Relaxed crystal structures

Hf3Ir (I-42m), relaxed in r2SCAN+rVV10:
{"group": "I-42m", "cell": {"a": 10.647, "c": 5.607}, "sites": [["Hf", "8f", 0.3527, 0, 0], ["Hf", "8i", 0.0961, 0.0961, 0.232], ["Hf", "8i", 0.205, 0.205, 0.7441], ["Ir", "8g", 0.2913, 0, 0.5]]}

Hf3Zn5 (Cmcm), relaxed in r2SCAN+rVV10:
{"group": "Cmcm", "cell": {"a": 8.717, "b": 6.681, "c": 9.132}, "sites": [["Hf", "4c", 0, 0.1422, 0.25], ["Hf", "8e", 0.2984, 0, 0], ["Zn", "4c", 0, 0.5407, 0.25], ["Zn", "8f", 0, 0.1787, 0.5487], ["Zn", "8g", 0.2112, 0.7996, 0.25]]}

Hf3Zn5 (Cmmm), relaxed in r2SCAN+rVV10:
{"group": "Cmmm", "cell": {"a": 8.955, "b": 6.784, "c": 4.388}, "sites": [["Hf", "2a", 0, 0, 0], ["Hf", "4h", 0.2651, 0, 0.5], ["Zn", "2b", 0.5, 0, 0], ["Zn", "4e", 0.25, 0.25, 0], ["Zn", "4j", 0, 0.2429, 0.5]]}

HfSn2 (P6/mmm), relaxed in r2SCAN+rVV10:
{"group": "P6/mmm", "cell": {"a": 5.185, "c": 2.942}, "sites": [["Hf", "1a", 0, 0, 0], ["Sn", "2d", "1/3", "2/3", 0.5]]}

HfIr2 (I41/amd), relaxed in r2SCAN+rVV10:
{"group": "I4_1/amd", "origin": 2, "cell": {"a": 3.925, "c": 24.623}, "sites": [["Hf", "8e", 0, 0.25, 0.2981], ["Ir", "8e", 0, 0.25, 0.1247], ["Ir", "8e", 0, 0.25, 0.7931]]}

HfOs2 (I41/amd), relaxed in r2SCAN+rVV10:
{"group": "I4_1/amd", "origin": 2, "cell": {"a": 3.958, "c": 24.384}, "sites": [["Hf", "8e", 0, 0.25, 0.2983], ["Os", "8e", 0, 0.25, 0.1259], ["Os", "8e", 0, 0.25, 0.7936]]}

Hf3Ir (I-42m), no spin, relaxed in r2SCAN+rVV10:
{"group": "I-42m", "cell": {"a": 10.647, "c": 5.603}, "sites": [["Hf", "8f", 0.3527, 0, 0], ["Hf", "8i", 0.096, 0.096, 0.2321], ["Hf", "8i", 0.2052, 0.2052, 0.7445], ["Ir", "8g", 0.2913, 0, 0.5]]}
